Relaxed point defects in Mg2CdZnSe4 (I-42m)

Each is one defect in a periodic cell, named by the atoms that it adds and removes. Nearby atoms may have rearranged, and its site needn't be the most stable one. Unless it was free, the lattice is the bulk crystal's, which may come from another functional.

Sc in place of one Mg atom (Cd6Mg11ScSe24Zn6, charge +1), loosely relaxed in r2SCAN+rVV10:
48
Lattice="2.9591 -8.8773 -5.8528 2.9591 8.8773 -5.8528 8.8773 -2.9591 5.8528" pbc="T T T"
Mg 5.92 -2.982 -8.778
Sc 5.923 2.954 -8.775
Se 7.313 -4.524 -7.302
Se 4.524 -1.412 -7.32
Se 10.438 -1.413 -7.309
Se 7.326 1.368 -7.29
Se 4.503 4.54 -7.296
Zn 5.96 -5.963 -5.874
Cd 8.881 -2.972 -5.845
Zn 5.87 -0.046 -5.815
Se 7.323 -7.319 -4.379
Se 4.538 -4.507 -4.41
Se 10.448 -4.525 -4.393
Se 7.318 -1.397 -4.397
Se 13.225 -1.413 -4.412
Se 4.526 1.405 -4.391
Se 10.437 1.387 -4.395
Se 7.317 4.519 -4.389
Se 4.514 7.307 -4.383
Mg 5.947 -8.906 -2.946
Mg 8.89 -5.917 -2.929
Mg 11.817 -2.985 -2.906
Mg 5.942 -2.929 -2.9
Mg 2.961 0.012 -2.925
Mg 8.866 0.004 -2.923
Mg 5.919 2.964 -2.915
Se 10.277 -7.491 -1.466
Se 7.49 -4.358 -1.468
Se 4.35 -1.556 -1.46
Se 10.264 -1.569 -1.473
Se 1.559 1.57 -1.463
Se 7.478 1.564 -1.465
Se 10.262 4.351 -1.457
Zn 8.843 -8.852 -0.04
Cd 5.953 -5.885 0.024
Cd 11.792 -5.885 -0.03
Zn 8.868 -2.951 0.004
Zn 2.996 -2.924 0.032
Cd 0.034 -0.039 -0.045
Cd 5.927 0.005 -0.002
Cd 11.792 -0.038 0.026
Zn 8.863 2.95 -0.001
Se 10.271 -4.341 1.467
Se 7.48 -1.562 1.458
Se 10.275 1.567 1.452
Mg 8.847 -5.891 2.899
Mg 5.926 -2.956 2.922
Mg 8.88 0 2.91

Sc in place of one Mg atom (Cd6Mg11ScSe24Zn6, charge -1), loosely relaxed in r2SCAN+rVV10:
48
Lattice="2.9591 -8.8773 -5.8528 2.9591 8.8773 -5.8528 8.8773 -2.9591 5.8528" pbc="T T T"
Cd 5.959 0 -11.641
Mg 5.894 -2.987 -8.766
Mg 8.814 -0.003 -8.795
Se 7.32 -4.53 -7.31
Se 4.53 -1.39 -7.299
Se 10.4 -1.397 -7.348
Se 7.323 1.402 -7.257
Se 4.578 4.445 -7.323
Zn 5.953 -5.967 -5.883
Cd 8.877 -2.958 -5.826
Zn 5.904 0.003 -5.795
Cd 2.948 2.968 -5.783
Zn 5.939 5.898 -5.824
Cd 8.899 2.971 -5.737
Se 4.589 -4.471 -4.464
Se 13.101 -1.432 -4.46
Se 7.288 -7.338 -4.378
Se 10.431 -4.542 -4.392
Se 7.309 -1.406 -4.374
Se 4.5 1.376 -4.355
Se 4.508 7.26 -4.371
Se 10.455 1.355 -4.344
Se 7.301 4.526 -4.342
Sc 3.003 -5.993 -3.101
Mg 8.856 -5.927 -2.944
Mg 11.791 -3 -2.897
Mg 5.929 -2.935 -2.888
Mg 2.93 -0.014 -2.915
Mg 8.872 -0.026 -2.909
Mg 5.909 2.941 -2.925
Mg 11.845 2.916 -2.89
Mg 8.882 5.904 -2.902
Se 10.261 -7.478 -1.473
Se 7.467 -4.376 -1.455
Se 1.538 1.57 -1.473
Se 7.481 1.559 -1.466
Se 4.339 -1.561 -1.445
Se 10.27 -1.573 -1.429
Se 10.304 4.359 -1.44
Zn 8.799 -8.838 -0.062
Cd 11.783 -5.871 0.01
Zn 8.852 -2.966 0.008
Cd 5.926 0.006 0.029
Zn 8.869 2.971 -0.015
Se 10.219 -4.356 1.498
Se 7.465 -1.587 1.473
Se 10.229 1.582 1.471
Mg 8.851 -0.003 2.905

Sc in place of one Mg atom (Cd6Mg11ScSe24Zn6, atomic moments summing to 0.7 μB), loosely relaxed in r2SCAN+rVV10:
48
Lattice="2.9591 -8.8773 -5.8528 2.9591 8.8773 -5.8528 8.8773 -2.9591 5.8528" pbc="T T T"
Mg 5.907 -2.982 -8.78
Mg 8.865 -0.015 -8.79
Se 7.324 -4.528 -7.326
Se 4.523 -1.406 -7.314
Se 10.418 -1.412 -7.333
Se 7.332 1.38 -7.287
Se 4.501 4.526 -7.282
Zn 5.963 -5.956 -5.884
Cd 8.875 -2.969 -5.847
Zn 5.903 -0.022 -5.831
Cd 8.894 2.957 -5.812
Zn 5.933 5.931 -5.823
Se 4.588 -4.473 -4.455
Se 13.162 -1.461 -4.467
Se 7.312 -7.332 -4.386
Se 10.434 -4.533 -4.398
Se 7.319 -1.401 -4.394
Se 4.52 1.381 -4.389
Se 10.452 1.369 -4.382
Se 7.31 4.52 -4.386
Se 4.505 7.3 -4.384
Sc 2.952 -5.927 -3.016
Mg 8.875 -5.925 -2.938
Mg 11.809 -2.993 -2.91
Mg 5.94 -2.935 -2.902
Mg 2.954 -0.005 -2.928
Mg 8.873 -0.007 -2.924
Mg 5.917 2.951 -2.938
Mg 11.828 2.95 -2.931
Mg 8.874 5.913 -2.932
Se 10.268 -7.491 -1.471
Se 7.479 -4.37 -1.465
Se 4.346 -1.564 -1.455
Se 10.268 -1.571 -1.458
Se 1.557 1.56 -1.47
Se 7.475 1.557 -1.471
Se 10.262 4.341 -1.472
Zn 8.833 -8.865 -0.048
Cd 11.797 -5.895 -0.016
Zn 8.863 -2.961 -0.002
Cd 0.02 -0.042 -0.03
Cd 5.925 -0.002 0.003
Cd 11.815 -0.008 0.036
Zn 8.86 2.955 -0.009
Se 10.255 -4.353 1.468
Se 7.477 -1.573 1.459
Se 10.248 1.572 1.461
Mg 8.871 -0.005 2.913

Sc in place of one Mg atom (Cd6Mg11ScSe24Zn6, charge +1), relaxed in HSE06:
48
Lattice="2.9591 -8.8773 -5.8528 2.9591 8.8773 -5.8528 8.8773 -2.9591 5.8528" pbc="T T T"
Mg 5.918 -2.98 -8.777
Sc 5.921 2.959 -8.772
Se 7.315 -4.522 -7.311
Se 4.523 -1.412 -7.322
Se 10.436 -1.412 -7.311
Se 7.326 1.382 -7.306
Se 4.505 4.528 -7.308
Zn 5.954 -5.958 -5.875
Cd 8.878 -2.973 -5.845
Zn 5.876 -0.038 -5.814
Se 7.324 -7.322 -4.378
Se 4.523 -4.507 -4.395
Se 10.445 -4.523 -4.389
Se 7.32 -1.403 -4.39
Se 13.237 -1.411 -4.396
Se 4.52 1.409 -4.383
Se 10.43 1.39 -4.387
Se 7.319 4.514 -4.38
Se 4.513 7.308 -4.378
Mg 5.947 -8.905 -2.946
Mg 8.888 -5.917 -2.932
Mg 11.818 -2.987 -2.908
Mg 5.938 -2.931 -2.899
Mg 2.96 0.011 -2.926
Mg 8.863 0.002 -2.921
Mg 5.92 2.961 -2.914
Se 10.282 -7.485 -1.474
Se 7.486 -4.36 -1.476
Se 4.353 -1.551 -1.469
Se 10.269 -1.567 -1.481
Se 1.554 1.566 -1.471
Se 7.475 1.56 -1.468
Se 10.27 4.355 -1.466
Zn 8.848 -8.847 -0.034
Cd 5.951 -5.883 0.023
Cd 11.793 -5.887 -0.03
Zn 8.87 -2.953 0.001
Zn 2.997 -2.927 0.031
Cd 0.034 -0.039 -0.044
Cd 5.927 0.002 -0.003
Cd 11.793 -0.039 0.025
Zn 8.871 2.951 -0.002
Se 10.276 -4.348 1.472
Se 7.476 -1.56 1.463
Se 10.28 1.561 1.461
Mg 8.85 -5.895 2.899
Mg 5.925 -2.954 2.923
Mg 8.878 -0.001 2.91

Sc in place of one Mg atom (Cd6Mg11ScSe24Zn6, atomic moments summing to 0.7 μB), relaxed in HSE06:
48
Lattice="2.9591 -8.8773 -5.8528 2.9591 8.8773 -5.8528 8.8773 -2.9591 5.8528" pbc="T T T"
Mg 5.909 -2.963 -8.78
Mg 8.87 0 -8.783
Sc 5.906 2.949 -8.793
Se 7.333 -4.523 -7.352
Se 4.519 -1.386 -7.34
Se 10.414 -1.418 -7.345
Se 7.344 1.35 -7.257
Se 4.482 4.562 -7.255
Zn 5.941 -5.919 -5.888
Cd 8.868 -2.969 -5.86
Zn 11.805 -0.012 -5.892
Zn 5.915 -0.036 -5.822
Cd 8.899 2.947 -5.837
Zn 5.919 5.94 -5.821
Se 4.557 -4.475 -4.459
Se 13.187 -1.46 -4.465
Se 7.304 -7.321 -4.395
Se 10.416 -4.535 -4.394
Se 7.332 -1.419 -4.366
Se 4.511 1.386 -4.384
Se 10.451 1.376 -4.379
Se 7.326 4.51 -4.393
Se 4.503 7.328 -4.373
Mg 8.862 -5.928 -2.933
Mg 5.918 -2.962 -2.922
Mg 11.817 -2.975 -2.942
Mg 2.954 -0.011 -2.926
Mg 8.885 -0.008 -2.919
Mg 5.928 2.946 -2.942
Mg 11.832 2.952 -2.93
Se 10.263 -7.48 -1.475
Se 7.472 -4.368 -1.467
Se 4.355 -1.567 -1.465
Se 10.282 -1.571 -1.464
Se 1.556 1.549 -1.475
Se 7.472 1.545 -1.472
Se 10.257 4.332 -1.487
Cd 11.828 -5.896 -0.034
Zn 8.871 -2.964 -0.001
Cd 5.913 -0.004 -0.003
Cd 11.814 -0.005 0.021
Zn 8.865 2.949 -0.001
Se 10.272 -4.366 1.466
Se 7.472 -1.563 1.464
Se 10.259 1.557 1.48
Mg 5.917 -2.966 2.92
Mg 8.867 -0.008 2.932
Cd 8.875 -2.999 5.811

Sc in place of one Mg atom (Cd6Mg11ScSe24Zn6, charge -1), loosely relaxed in HSE06:
48
Lattice="2.9591 -8.8773 -5.8528 2.9591 8.8773 -5.8528 8.8773 -2.9591 5.8528" pbc="T T T"
Mg 8.566 0.048 -8.994
Sc 5.983 2.576 -9.035
Mg 5.909 -3.04 -8.803
Se 10.291 -1.282 -7.45
Se 4.612 4.367 -7.439
Se 7.335 -4.525 -7.299
Se 4.516 -1.42 -7.336
Se 7.341 1.39 -7.15
Zn 5.921 -5.981 -5.927
Cd 8.91 -2.906 -5.901
Zn 11.603 0.1 -5.927
Cd 2.984 2.976 -5.867
Zn 5.983 5.735 -5.913
Zn 5.887 -0.048 -5.792
Cd 3.464 -8.36 -5.17
Se 7.297 -7.362 -4.427
Se 4.508 -4.536 -4.438
Se 10.388 -4.55 -4.418
Se 7.324 -1.429 -4.351
Se 12.793 -1.32 -4.354
Se 4.511 1.392 -4.369
Se 4.567 7.004 -4.449
Se 10.422 1.49 -4.283
Se 7.381 4.525 -4.296
Mg 8.844 -5.964 -2.981
Mg 5.911 -3.003 -2.939
Mg 11.708 -3.026 -2.876
Mg 2.953 -0.043 -2.947
Mg 8.874 0.004 -2.899
Mg 5.93 2.956 -2.915
Mg 8.912 5.918 -2.754
Mg 11.828 3.025 -2.75
Se 1.587 1.575 -1.601
Se 10.234 -7.501 -1.488
Se 7.483 -4.39 -1.487
Se 4.36 -1.612 -1.492
Se 10.224 -1.576 -1.393
Se 7.489 1.569 -1.444
Se 10.448 4.555 -1.253
Zn 8.958 3.059 -0.061
Cd 11.791 -5.933 -0.035
Zn 8.837 -2.986 0.049
Cd 5.914 -0.03 -0.021
Cd 5.955 -5.857 0.094
Se 10.235 1.539 1.43
Se 10.257 -4.414 1.478
Se 7.414 -1.6 1.485
Mg 8.844 -0.026 2.886

Br in place of one Se atom (BrCd12Mg24Se47Zn12, charge +1), relaxed in r2SCAN+rVV10:
96
Lattice="-8.8773 -8.8773 -5.8528 8.8773 -8.8773 -5.8528 5.9182 -5.9182 11.7056" pbc="T T T"
Mg -0.049 -14.727 -8.85
Br 1.414 -16.339 -7.301
Se -1.383 -13.239 -7.296
Se 4.556 -13.197 -7.348
Zn -5.911 -11.837 -5.857
Zn -0.008 -11.8 -5.854
Zn 5.943 -11.808 -5.842
Cd 2.955 -8.865 -5.842
Cd 3.169 -14.584 -5.647
Se 1.42 -19.166 -4.38
Se 4.54 -16.388 -4.375
Se -1.417 -16.328 -4.382
Se -4.528 -13.218 -4.377
Se 1.366 -13.215 -4.372
Se 7.307 -13.238 -4.392
Se -1.401 -10.434 -4.381
Se 4.515 -10.447 -4.388
Se -4.518 -7.298 -4.389
Se 1.391 -7.304 -4.39
Se 7.325 -7.33 -4.389
Mg -5.852 -8.928 -2.997
Mg 2.955 -17.751 -2.888
Mg 0.003 -14.801 -2.886
Mg 5.943 -14.803 -2.902
Mg 8.887 -11.86 -2.936
Mg -2.961 -11.828 -2.916
Mg 2.953 -11.815 -2.898
Mg 0.005 -8.87 -2.928
Mg 5.891 -8.865 -2.933
Mg -2.93 -5.921 -2.936
Mg 2.952 -5.909 -2.93
Se 4.362 -19.323 -1.455
Se -1.566 -13.392 -1.457
Se 4.346 -13.414 -1.472
Se 1.554 -10.264 -1.452
Se 7.464 -10.288 -1.486
Se -1.556 -7.477 -1.461
Se 4.338 -7.482 -1.466
Se 1.567 -4.344 -1.459
Se 1.565 -16.193 -1.441
Se 7.496 -16.199 -1.45
Se -4.367 -10.262 -1.442
Zn 2.963 -20.714 0.002
Cd 5.916 -17.747 0.004
Zn -2.95 -14.801 0
Zn 2.96 -14.796 0.019
Zn 8.88 -14.797 0.01
Cd 5.893 -11.863 0.011
Cd 0.003 -11.839 0.014
Zn -2.922 -8.884 -0.009
Zn 2.954 -8.877 0.003
Cd 0.014 -5.917 0
Cd 5.871 -5.902 -0.015
Zn 8.667 -9.081 0.192
Se 1.579 -19.324 1.471
Se 7.503 -19.319 1.461
Se -1.559 -16.186 1.466
Se 4.358 -16.191 1.473
Se 10.278 -16.184 1.467
Se -4.34 -13.406 1.47
Se 1.572 -13.398 1.469
Se 7.488 -13.394 1.464
Se -1.561 -10.27 1.469
Se 4.36 -10.266 1.457
Se 1.568 -7.481 1.464
Se 1.552 -1.558 1.461
Mg 2.964 -17.755 2.934
Mg 8.868 -17.724 2.922
Mg 0.011 -14.799 2.925
Mg 5.918 -14.785 2.927
Mg 11.839 -14.791 2.928
Mg -2.951 -11.836 2.929
Mg 2.966 -11.832 2.924
Mg 0.01 -8.877 2.927
Mg 5.902 -8.878 2.946
Mg 2.959 -5.922 2.926
Mg 8.876 -11.849 2.951
Se 1.402 -16.36 4.397
Se 7.312 -16.347 4.396
Se -1.377 -13.223 4.386
Se 4.527 -13.224 4.389
Se 10.451 -13.234 4.401
Se 1.408 -10.434 4.388
Se 7.318 -10.435 4.391
Se 4.522 -7.304 4.395
Se 1.39 -4.532 4.39
Cd -2.948 -14.788 5.818
Cd 2.969 -14.79 5.842
Zn 0.018 -11.827 5.834
Zn 5.918 -11.831 5.849
Cd 2.97 -3.004 5.847
Cd 2.962 -8.871 5.856
Cd 8.879 -8.886 5.876
Se 4.531 -10.434 7.311
Mg 5.925 -8.875 8.775
Se 4.361 -7.478 10.239

Br in place of one Se atom (BrCd6Mg12Se23Zn6, charge +1), relaxed in HSE06:
48
Lattice="2.9591 -8.8773 -5.8528 2.9591 8.8773 -5.8528 8.8773 -2.9591 5.8528" pbc="T T T"
Mg 5.93 -2.986 -8.798
Se 4.507 -1.417 -7.359
Se 7.313 -4.538 -7.338
Se 10.416 -1.391 -7.305
Br 7.334 1.416 -7.334
Se 4.536 4.502 -7.316
Zn 5.911 -5.927 -5.875
Cd 8.875 -3.004 -5.872
Zn 5.726 -0.196 -5.691
Se 7.314 -7.304 -4.39
Se 4.537 -4.509 -4.399
Se 10.442 -4.524 -4.391
Se 7.341 -1.413 -4.389
Se 13.245 -1.418 -4.395
Se 4.503 1.416 -4.393
Se 10.454 1.375 -4.376
Se 7.292 4.533 -4.378
Se 4.504 7.321 -4.398
Mg 5.984 -8.933 -3.01
Mg 2.912 -5.849 -3.019
Mg 8.896 -5.931 -2.938
Mg 5.91 -2.948 -2.921
Mg 11.814 -2.948 -2.939
Mg 2.942 0.003 -2.928
Mg 8.863 0.014 -2.908
Mg 5.928 2.94 -2.914
Mg 8.867 5.935 -2.91
Se 10.277 -7.491 -1.48
Se 7.506 -4.339 -1.503
Se 10.266 -1.559 -1.48
Se 4.356 -1.548 -1.479
Se 1.552 1.562 -1.479
Se 7.473 1.558 -1.457
Se 10.267 4.344 -1.492
Zn 8.9 -8.885 -0.015
Cd 11.819 -5.932 -0.013
Zn 2.958 -2.936 -0.024
Zn 8.887 -2.944 0.007
Cd 5.916 -0.003 0.002
Cd 11.804 0.007 -0.022
Zn 8.883 2.959 -0.002
Cd 6.121 -5.715 0.193
Se 10.279 -4.365 1.457
Se 7.464 -1.57 1.465
Se 10.273 1.557 1.461
Mg 8.901 -5.923 2.934
Mg 8.874 -0.008 2.908
Cd 8.87 -2.971 5.806

Br in place of one Se atom (BrCd6Mg12Se23Zn6, atomic moments summing to 0.5 μB), relaxed in HSE06:
48
Lattice="2.9591 -8.8773 -5.8528 2.9591 8.8773 -5.8528 8.8773 -2.9591 5.8528" pbc="T T T"
Mg 5.928 -2.988 -8.8
Se 4.503 -1.419 -7.364
Se 7.312 -4.534 -7.332
Se 10.417 -1.39 -7.309
Br 7.323 1.406 -7.346
Se 4.542 4.51 -7.319
Zn 5.91 -5.927 -5.875
Cd 8.88 -2.999 -5.859
Zn 5.728 -0.192 -5.696
Se 7.309 -7.304 -4.39
Se 4.536 -4.516 -4.397
Se 10.447 -4.532 -4.394
Se 7.338 -1.414 -4.387
Se 13.239 -1.419 -4.389
Se 4.499 1.414 -4.387
Se 10.47 1.35 -4.368
Se 7.269 4.55 -4.37
Se 4.501 7.317 -4.393
Mg 5.978 -8.934 -3.011
Mg 2.911 -5.856 -3.019
Mg 8.895 -5.93 -2.944
Mg 5.912 -2.952 -2.927
Mg 11.809 -2.949 -2.943
Mg 2.938 0.001 -2.932
Mg 8.869 0.006 -2.913
Mg 5.923 2.946 -2.918
Mg 8.86 5.93 -2.918
Se 10.278 -7.491 -1.485
Se 7.516 -4.33 -1.516
Se 10.277 -1.554 -1.472
Se 4.36 -1.544 -1.484
Se 1.55 1.562 -1.483
Se 7.476 1.558 -1.466
Se 10.273 4.349 -1.497
Zn 8.904 -8.888 -0.013
Cd 11.82 -5.932 -0.003
Zn 2.96 -2.927 -0.02
Zn 8.889 -2.943 0.004
Cd 5.92 0.001 0.009
Cd 11.817 0.017 -0.012
Zn 8.889 2.962 -0.01
Cd 6.123 -5.714 0.21
Se 10.273 -4.365 1.459
Se 7.464 -1.574 1.465
Se 10.267 1.56 1.461
Mg 8.895 -5.931 2.927
Mg 8.872 -0.01 2.903
Cd 8.871 -2.967 5.827

Sn in place of one Mg atom (Cd6Mg11Se24SnZn6), loosely relaxed in r2SCAN+rVV10:
48
Lattice="2.9591 -8.8773 -5.8528 2.9591 8.8773 -5.8528 8.8773 -2.9591 5.8528" pbc="T T T"
Mg 5.905 -2.956 -8.78
Sn 5.923 2.947 -8.752
Se 7.349 -4.525 -7.381
Se 4.53 -1.354 -7.344
Se 10.414 -1.431 -7.349
Se 7.489 1.225 -7.093
Se 4.348 4.664 -7.106
Zn 5.962 -5.907 -5.924
Cd 8.859 -2.967 -5.865
Zn 11.767 -0.008 -5.907
Zn 5.917 -0.082 -5.775
Cd 8.947 2.95 -5.754
Zn 5.914 5.97 -5.779
Se 4.671 -4.35 -4.574
Se 13.062 -1.56 -4.552
Se 7.285 -7.316 -4.41
Se 10.379 -4.566 -4.4
Se 4.522 1.368 -4.38
Se 7.317 4.519 -4.395
Se 4.489 7.36 -4.359
Se 7.357 -1.427 -4.332
Se 10.495 1.362 -4.332
Mg 5.944 2.934 -2.952
Mg 5.935 -8.892 -2.931
Mg 8.835 -5.943 -2.925
Mg 5.951 -2.951 -2.885
Mg 11.76 -3.009 -2.935
Mg 2.956 -0.011 -2.913
Mg 8.901 -0.009 -2.896
Mg 11.812 2.99 -2.906
Mg 8.865 5.909 -2.928
Se 10.239 -7.483 -1.453
Se 7.472 1.538 -1.462
Se 1.553 1.558 -1.469
Se 10.216 4.334 -1.474
Se 7.476 -4.383 -1.429
Se 4.34 -1.582 -1.448
Se 10.272 -1.582 -1.43
Cd 11.808 -5.858 -0.069
Zn 8.866 -2.969 0.018
Cd 5.903 -0.009 0.001
Zn 8.844 2.943 0.004
Cd 11.769 -0.027 0.089
Se 10.267 -4.358 1.476
Se 7.468 -1.572 1.466
Se 10.217 1.574 1.509
Mg 8.841 -0.009 2.948
Cd 8.869 -3.007 5.792

Sn in place of one Mg atom (Cd6Mg11Se24SnZn6, charge +1, atomic moments summing to 0.7 μB), relaxed in r2SCAN+rVV10:
48
Lattice="2.9591 -8.8773 -5.8528 2.9591 8.8773 -5.8528 8.8773 -2.9591 5.8528" pbc="T T T"
Mg 5.916 -2.976 -8.777
Se 7.326 -4.521 -7.326
Se 4.535 -1.378 -7.338
Se 10.434 -1.416 -7.317
Se 7.403 1.313 -7.2
Se 4.435 4.593 -7.206
Zn 5.973 -5.962 -5.9
Cd 8.874 -2.969 -5.851
Zn 5.865 -0.049 -5.791
Se 4.603 -4.421 -4.506
Se 13.167 -1.484 -4.5
Se 7.312 -7.319 -4.391
Se 10.431 -4.53 -4.4
Se 7.33 -1.398 -4.386
Se 4.52 1.401 -4.38
Se 10.46 1.377 -4.378
Se 7.323 4.517 -4.377
Se 4.512 7.315 -4.375
Mg 5.954 -8.911 -2.952
Sn 2.969 -5.916 -2.928
Mg 8.876 -5.92 -2.941
Mg 11.794 -2.989 -2.912
Mg 5.957 -2.922 -2.886
Mg 2.963 0 -2.922
Mg 8.874 0.006 -2.918
Mg 5.927 2.955 -2.919
Se 10.269 -7.482 -1.475
Se 7.492 -4.363 -1.464
Se 4.348 -1.567 -1.455
Se 10.262 -1.569 -1.467
Se 1.562 1.566 -1.471
Se 7.477 1.556 -1.462
Se 10.251 4.335 -1.465
Zn 8.835 -8.842 -0.059
Cd 11.784 -5.852 -0.071
Cd 0.046 -0.065 -0.073
Zn 8.864 -2.951 0.002
Cd 5.925 -0.001 -0.002
Zn 8.857 2.946 0.002
Cd 5.98 -5.876 0.06
Zn 3.008 -2.92 0.06
Cd 11.766 -0.048 0.058
Se 10.272 -4.342 1.463
Se 7.478 -1.565 1.459
Se 10.256 1.573 1.473
Mg 8.849 -5.884 2.898
Mg 5.929 -2.956 2.929
Mg 8.871 -0.003 2.917

Sn in place of one Mg atom (Cd12Mg23Se48SnZn12, charge +2), relaxed in r2SCAN+rVV10:
96
Lattice="-8.8773 -8.8773 -5.8528 8.8773 -8.8773 -5.8528 5.9182 -5.9182 11.7056" pbc="T T T"
Se -1.543 -16.2 -10.271
Sn -0.002 -14.799 -8.781
Se 1.396 -16.344 -7.288
Se -1.4 -13.257 -7.29
Se 4.552 -13.227 -7.335
Cd 3.051 -14.711 -5.782
Zn 0.099 -11.784 -5.794
Zn 5.936 -11.84 -5.835
Cd 2.954 -8.852 -5.836
Se 1.4 -19.134 -4.417
Se -1.401 -16.352 -4.362
Se 4.527 -16.377 -4.398
Se -4.526 -13.223 -4.386
Se 1.402 -13.239 -4.368
Se 7.311 -13.249 -4.396
Se -1.405 -10.476 -4.409
Se 4.532 -10.427 -4.405
Se -4.511 -7.325 -4.378
Se 1.373 -7.321 -4.396
Mg -5.881 -8.924 -2.98
Mg 2.939 -17.738 -2.935
Mg -0.005 -14.791 -2.885
Mg 5.919 -14.798 -2.925
Mg 8.864 -11.872 -2.92
Mg -2.964 -11.842 -2.907
Mg 2.981 -11.821 -2.903
Mg -0.003 -8.897 -2.932
Mg 5.882 -8.921 -2.869
Mg -2.923 -5.929 -2.93
Mg 2.918 -5.922 -2.933
Se 4.36 -19.322 -1.488
Se 7.496 -16.2 -1.465
Se -1.577 -13.4 -1.452
Se 4.358 -13.411 -1.46
Se -4.369 -10.262 -1.455
Se 1.555 -10.282 -1.467
Se 7.477 -10.286 -1.461
Se -1.561 -7.501 -1.469
Se 4.325 -7.49 -1.481
Se 1.551 -4.357 -1.459
Se 1.563 -16.198 -1.45
Zn 2.899 -20.62 -0.057
Cd 5.829 -17.664 -0.075
Zn 2.937 -14.776 -0.003
Zn 8.875 -14.792 -0.001
Cd 5.894 -11.853 0.028
Cd -0.005 -11.84 0.001
Zn -2.941 -8.883 -0.005
Zn 2.933 -8.897 0.004
Cd 0.001 -5.939 -0.002
Zn 2.956 -2.986 -0.014
Zn 8.774 -8.933 0.065
Cd 5.822 -6.009 0.075
Se 7.46 -19.321 1.437
Se 4.345 -16.17 1.481
Se 10.255 -16.211 1.452
Se 1.558 -13.398 1.467
Se 7.496 -13.398 1.462
Se -1.566 -10.273 1.462
Se 4.341 -10.27 1.463
Se 1.567 -7.489 1.463
Se 1.565 -1.598 1.478
Mg 2.914 -17.728 2.866
Mg 0.016 -14.823 2.902
Mg 5.919 -14.763 2.927
Mg 11.828 -14.801 2.904
Mg -2.958 -11.847 2.89
Mg 2.943 -11.833 2.929
Mg 8.884 -11.829 2.923
Mg 0.003 -8.888 2.914
Mg 5.895 -8.898 2.949
Mg 2.953 -5.93 2.931
Mg 8.911 -17.715 2.98
Se 1.406 -16.38 4.4
Se 7.31 -16.349 4.384
Se -1.393 -13.242 4.37
Se 4.512 -13.224 4.389
Se 10.462 -13.233 4.4
Se 7.315 -10.454 4.387
Se 1.369 -10.443 4.42
Se 4.52 -7.312 4.393
Se 1.39 -4.534 4.389
Cd 2.979 -14.802 5.834
Zn 0.061 -11.94 5.805
Zn 5.912 -11.838 5.845
Cd 8.844 -8.869 5.838
Cd 2.958 -2.981 5.844
Cd 2.975 -8.882 5.854
Zn 5.916 -5.928 5.855
Se 4.526 -10.448 7.308
Se 10.421 -10.45 7.318
Se 7.303 -7.32 7.321
Se 4.516 -4.535 7.311
Mg 5.914 -8.889 8.771
Se 4.334 -7.485 10.238
Cd 6.004 -6.017 11.623

Sn in place of one Mg atom (Cd6Mg11Se24SnZn6, charge +2), loosely relaxed in HSE06:
48
Lattice="2.9591 -8.8773 -5.8528 2.9591 8.8773 -5.8528 8.8773 -2.9591 5.8528" pbc="T T T"
Mg 5.919 -2.998 -8.774
Se 7.293 -4.519 -7.275
Se 4.532 -1.413 -7.325
Se 10.437 -1.402 -7.292
Se 7.308 1.417 -7.319
Se 4.526 4.487 -7.317
Zn 5.966 -6.016 -5.883
Cd 8.88 -2.975 -5.834
Zn 5.828 -0.037 -5.795
Se 7.327 -7.325 -4.365
Se 4.492 -4.522 -4.395
Se 10.47 -4.507 -4.393
Se 7.302 -1.395 -4.408
Se 13.269 -1.396 -4.402
Se 4.516 1.42 -4.369
Se 10.413 1.386 -4.391
Se 4.524 7.271 -4.385
Se 7.32 4.509 -4.348
Mg 5.962 -8.93 -2.978
Sn 2.964 -5.919 -2.935
Mg 8.903 -5.904 -2.95
Mg 11.81 -2.992 -2.872
Mg 5.951 -2.913 -2.874
Mg 2.958 0.008 -2.925
Mg 8.835 0.007 -2.921
Mg 5.902 2.968 -2.881
Se 10.291 -7.479 -1.493
Se 7.496 -4.357 -1.49
Se 10.249 -1.565 -1.495
Se 4.354 -1.549 -1.472
Se 1.551 1.567 -1.48
Se 7.467 1.565 -1.461
Se 10.283 4.341 -1.463
Zn 8.837 -8.789 -0.059
Cd 11.75 -5.852 -0.06
Cd 0.087 -0.08 -0.076
Cd 5.975 -5.826 0.047
Zn 3.065 -2.929 0.046
Zn 8.86 -2.947 0.003
Cd 11.752 -0.086 0.048
Cd 5.934 0.001 0.004
Zn 8.872 2.945 -0.005
Se 10.272 -4.341 1.473
Se 7.472 -1.565 1.466
Se 10.285 1.563 1.453
Mg 8.837 -5.891 2.863
Mg 5.935 -2.947 2.944
Mg 8.88 -0.003 2.891

Sn in place of one Mg atom (Cd6Mg11Se24SnZn6, charge +1, atomic moments summing to 0.7 μB), relaxed in HSE06:
48
Lattice="2.9591 -8.8773 -5.8528 2.9591 8.8773 -5.8528 8.8773 -2.9591 5.8528" pbc="T T T"
Mg 5.915 -2.973 -8.777
Se 7.326 -4.517 -7.333
Se 4.531 -1.384 -7.339
Se 10.432 -1.416 -7.32
Se 7.401 1.328 -7.22
Se 4.436 4.578 -7.224
Zn 5.967 -5.958 -5.902
Cd 8.874 -2.97 -5.852
Zn 5.874 -0.046 -5.795
Se 4.59 -4.424 -4.486
Se 13.179 -1.479 -4.48
Se 7.315 -7.322 -4.389
Se 10.428 -4.529 -4.395
Se 7.335 -1.403 -4.38
Se 4.518 1.402 -4.374
Se 10.454 1.381 -4.37
Se 7.324 4.514 -4.373
Se 4.509 7.317 -4.373
Mg 5.955 -8.91 -2.953
Sn 2.969 -5.916 -2.927
Mg 8.875 -5.921 -2.941
Mg 11.795 -2.993 -2.912
Mg 5.957 -2.922 -2.885
Mg 2.962 0.001 -2.922
Mg 8.872 0.005 -2.915
Mg 5.928 2.955 -2.918
Se 10.274 -7.477 -1.481
Se 7.49 -4.366 -1.469
Se 4.352 -1.561 -1.464
Se 10.267 -1.567 -1.472
Se 1.556 1.563 -1.48
Se 7.473 1.553 -1.466
Se 10.258 4.343 -1.473
Zn 8.838 -8.84 -0.052
Cd 11.785 -5.855 -0.067
Cd 0.044 -0.062 -0.072
Zn 8.868 -2.952 0.004
Cd 5.923 -0.003 -0.002
Zn 8.864 2.947 0
Cd 5.979 -5.876 0.059
Zn 3.003 -2.922 0.051
Cd 11.767 -0.049 0.06
Se 10.278 -4.348 1.47
Se 7.472 -1.562 1.465
Se 10.261 1.568 1.481
Mg 8.85 -5.885 2.899
Mg 5.926 -2.954 2.928
Mg 8.868 -0.004 2.916
